Relaxed point defects in MgAg7 (Fm-3m)

Each is one defect in a periodic cell, named by the atoms that it adds and removes. Nearby atoms may have rearranged, and its site needn't be the most stable one. Unless it was free, the lattice is the bulk crystal's, which may come from another functional.

One interstitial H atom (Ag28HMg4), relaxed in r2SCAN with the lattice free:
33
Lattice="8.2304 0 0 0 -8.2304 0 8.2304 -8.2304 -8.2435" pbc="T T T"
Mg 8.233 -8.206 -8.202
Ag 8.233 -14.364 -6.218
Ag 12.348 -14.372 -6.213
Ag 10.297 -12.321 -6.213
Ag 14.4 -12.321 -6.213
Ag 8.233 -10.277 -6.218
Ag 12.348 -10.269 -6.213
Ag 10.305 -8.206 -6.218
Ag 14.392 -8.206 -6.218
Mg 8.233 -12.321 -4.156
Ag 12.348 -12.321 -4.154
Ag 6.168 -10.271 -4.163
Ag 10.298 -10.271 -4.163
Ag 8.233 -8.206 -4.22
Mg 12.348 -8.206 -4.156
Ag 6.168 -6.141 -4.163
Ag 10.298 -6.141 -4.163
Ag 4.118 -10.267 -2.092
Ag 8.233 -10.296 -2.096
Ag 2.093 -8.206 -2.096
Ag 6.143 -8.206 -2.096
H 8.233 -8.206 -2.071
Ag 4.118 -6.145 -2.092
Ag 8.233 -6.115 -2.096
Ag 6.172 -4.09 -2.092
Ag 10.294 -4.09 -2.092
Ag 4.118 -8.206 -0.03
Ag 2.068 -6.141 -0.023
Ag 6.168 -6.141 -0.023
Mg 4.118 -4.09 -0.028
Ag 8.233 -4.09 -0.03
Ag 2.068 -2.04 -0.023
Ag 6.168 -2.04 -0.023
